Relaxed surfaces of In2GeBeN4 (I-4)

Miller indices refer to the conventional cell with roughly a = 4.6 Å, c = 8.8 Å. A slab's termination, or an adsorbate's site, needn't be the most stable one. Unless it was free, the lattice is the bulk crystal's, which may come from another functional.

A (102) slab (7 Be, 7 Ge, 14 In and 28 N atoms), relaxed in r2SCAN+rVV10 with the first 24 atoms held:
56
Lattice="4.6486 0 0 0 12.8278 0 0 0 24.3269" pbc="T T F"
N 3.518 11.284 10.373
N 3.761 1.395 10.536
Ge 0 3.045 10.538
In 0 6.252 10.538
N 3.212 7.855 10.492
In 0 9.459 10.538
Be 0 12.666 10.538
N 3.454 4.472 10.751
N 1.194 3.186 11.974
In 2.324 1.36 12.139
Be 2.324 4.567 12.139
N 1.437 6.125 12.137
Ge 2.324 7.774 12.139
In 2.324 10.981 12.139
N 0.888 12.585 12.093
N 1.13 9.202 12.353
N 3.518 7.915 13.576
In 0 2.883 13.741
N 3.212 4.486 13.694
In 0 6.09 13.741
Be 0 9.297 13.741
N 3.761 10.854 13.739
Ge 0 12.504 13.741
N 3.454 1.103 13.954
N 3.611 1.912 7.187
N 3.278 11.204 7.274
In 4.492 0.092 7.392
N 3.827 4.732 7.357
In 4.499 9.521 7.422
N 3.399 7.789 7.469
Be 4.45 3.227 7.636
Ge 4.447 6.358 7.6
N 1.221 6.58 8.759
In 2.338 1.534 8.852
N 0.924 3.136 8.918
In 2.308 4.73 8.861
Be 2.3 7.948 8.887
N 1.44 9.491 8.875
Ge 2.345 11.144 8.898
N 1.162 12.564 9.086
N 1.201 12.657 15.219
N 0.994 9.224 15.275
Be 2.327 1.231 15.399
N 1.415 2.761 15.402
Ge 2.326 4.399 15.391
In 2.328 7.559 15.416
In 2.336 10.869 15.366
N 1.135 5.836 15.537
Be 4.476 5.963 16.598
N 3.53 4.649 16.738
Ge 4.476 9.084 16.678
In 4.432 2.802 16.865
N 3.842 7.464 16.932
In 4.491 12.47 16.907
N 3.149 1.177 16.977
N 3.602 10.573 17.144

A (110) slab (8 Be, 8 Ge, 16 In and 32 N atoms), relaxed in r2SCAN+rVV10:
64
Lattice="6.5741 0 0 0 8.8384 0 0 0 27.4881" pbc="T T F"
N 3.346 7.667 7.461
In 1.348 6.719 7.562
Be 4.367 6.549 7.685
N 4.945 2.563 7.974
N 1.25 4.665 8.05
In 3.117 3.672 8.434
N 4.906 5.386 8.545
In 0.1 0.183 8.571
Ge 6.159 3.984 8.629
Ge 3.31 0.184 8.723
N 1.913 1.377 8.663
N 4.894 1.4 8.957
In 4.946 6.659 10.344
N 3.146 7.876 10.291
N 6.326 3.322 10.37
Be 4.933 2.292 10.547
In 1.591 2.257 10.584
N 3.457 3.324 10.625
N 0.234 7.83 10.583
Be 1.734 7.042 10.758
N 1.835 5.733 11.843
N 5.106 1.21 11.909
Ge 3.294 4.528 12.014
Ge 6.558 0.066 12.115
In 0.017 4.578 12.071
In 3.319 0.1 12.157
N 4.758 5.682 12.256
N 1.465 1.166 12.404
N 3.058 3.394 13.517
N 6.341 7.797 13.607
In 4.928 2.346 13.711
Be 4.933 6.718 13.729
Be 1.641 2.299 13.759
In 1.647 6.765 13.777
N 0.233 3.378 13.881
N 3.516 7.814 13.971
N 5.109 5.585 15.084
N 1.816 1.262 15.232
In 3.255 4.52 15.331
In 6.557 0.159 15.418
Ge 0.016 4.485 15.374
Ge 3.28 0.109 15.475
N 4.74 1.314 15.645
N 1.468 5.629 15.579
Be 4.84 2.622 16.73
N 6.341 3.411 16.905
Be 1.641 6.711 16.941
In 4.983 6.676 16.905
N 3.117 7.743 16.863
In 1.628 2.24 17.145
N 0.248 7.741 17.118
N 3.428 3.457 17.197
N 1.68 5.819 18.532
Ge 3.264 4.603 18.765
N 4.661 5.796 18.826
N 1.668 0.967 18.943
In 6.474 4.602 18.917
Ge 0.415 8.403 18.859
In 3.457 8.091 19.054
N 5.324 0.246 19.438
N 1.629 6.982 19.515
Be 2.207 2.13 19.803
In 5.226 2.3 19.926
N 3.228 3.248 20.027

A (103) slab (10 Be, 10 Ge, 20 In and 40 N atoms), relaxed in r2SCAN+rVV10 with the first 30 atoms held:
80
Lattice="8.5763 0 0 2.5197 8.9492 0 0 0 26.7822" pbc="T T F"
N 5.757 1.716 11.203
N 7.017 6.19 11.203
Ge 7.074 0.423 11.525
Ge 8.334 4.898 11.525
N 8.706 1.204 12.011
N 9.965 5.679 12.011
In 2.786 4.045 12.147
In 4.046 8.52 12.147
N 3.438 0.525 12.413
N 4.698 4.999 12.413
In 5.814 3.192 12.769
In 7.074 7.667 12.769
N 7.875 3.786 12.961
N 9.135 8.261 12.961
Be 8.842 2.34 13.391
Be 10.102 6.814 13.391
N 1.978 2.78 13.691
N 3.237 7.255 13.691
Ge 3.294 1.487 14.013
Ge 4.554 5.962 14.013
N 4.926 2.268 14.499
N 6.186 6.743 14.499
In 6.323 0.634 14.635
In 7.583 5.109 14.635
N 8.235 1.589 14.901
N 9.495 6.063 14.901
In 2.035 4.256 15.257
In 3.294 8.731 15.257
N 2.836 0.376 15.45
N 4.095 4.85 15.45
In 1.855 1.052 7.016
N 3.346 2.494 7.298
N 5.266 7.951 7.372
In 5.881 5.897 7.662
In 4.81 1.037 7.843
N 6.835 1.397 8.015
N 7.924 5.965 8.063
Be 8.975 4.874 8.682
N 2.03 5.006 8.663
Be 7.79 0.348 8.791
N 0.879 0.587 8.847
Ge 3.312 3.718 8.772
N 5.024 4.438 8.932
Ge 4.84 8.332 9.166
In 6.492 2.972 9.458
In 7.836 7.431 9.58
N 3.943 0.136 9.661
N 8.382 3.885 9.945
N 9.757 8.294 9.998
In 2.327 6.476 10.148
In 1.039 2.18 10.297
N 3.1 2.739 10.441
N 4.357 7.121 10.489
Be 4.075 1.293 10.927
Be 5.355 5.889 11.102
Be 5.086 3.397 15.84
Be 6.336 7.877 15.845
N 6.762 3.879 16.211
N 8.032 8.297 16.164
Ge 8.047 2.577 16.49
Ge 9.323 6.997 16.526
N 1.129 3.292 16.986
N 2.386 7.801 16.961
In 2.52 1.704 17.197
In 3.795 6.211 17.203
N 4.495 2.496 17.334
N 5.732 7.057 17.423
In 5.61 0.674 17.85
N 7.645 1.395 17.943
In 6.98 5.371 17.896
N 9.001 5.834 17.886
Be 0.156 0.1 18.026
Be 1.482 4.6 18.014
N 1.627 0.369 18.638
N 3.021 4.792 18.607
Ge 4.443 3.732 18.663
Ge 5.635 8.332 18.776
N 6.004 4.188 19.448
N 7.108 8.92 19.528
In 7.44 2.63 19.738

A (001) slab (6 Be, 6 Ge, 12 In and 24 N atoms), relaxed in r2SCAN+rVV10 with the first 20 atoms held:
48
Lattice="6.5741 0 0 0 6.5741 0 0 0 27.5975" pbc="T T F"
Be 1.644 1.644 11.589
In 4.931 1.644 11.589
In 1.644 4.931 11.589
Be 4.931 4.931 11.589
N 3.07 1.472 12.661
N 0.217 1.815 12.661
N 6.357 4.759 12.661
N 3.504 5.102 12.661
In 0 0 13.799
Ge 3.287 0 13.799
Ge 0 3.287 13.799
In 3.287 3.287 13.799
N 4.759 0.217 14.937
N 5.102 3.07 14.937
N 1.472 3.504 14.937
N 1.815 6.357 14.937
In 1.644 1.644 16.008
Be 4.931 1.644 16.008
Be 1.644 4.931 16.008
In 4.931 4.931 16.008
In 4.931 4.931 7.405
Be 4.931 1.644 7.924
N 6.393 1.426 8.23
N 3.468 1.861 8.23
N 3.089 4.764 8.236
N 0.198 5.097 8.236
In 3.154 0.058 9.311
In 0.133 3.229 9.311
Ge 6.53 0.003 9.388
Ge 3.331 3.284 9.388
N 1.427 0.205 10.528
N 1.86 3.082 10.528
N 4.828 3.495 10.518
N 5.034 6.366 10.518
N 6.309 1.536 17.009
N 3.552 1.751 17.009
N 3.052 4.705 17.163
N 0.235 5.156 17.163
In 3.271 0.001 18.233
Ge 0.043 0.166 18.2
Ge 3.244 3.121 18.2
In 0.016 3.286 18.233
N 1.565 0.905 19.177
N 1.722 2.382 19.177
N 4.7 3.427 19.392
N 5.161 6.434 19.392
Be 4.931 4.931 19.687
In 4.931 1.644 21.035
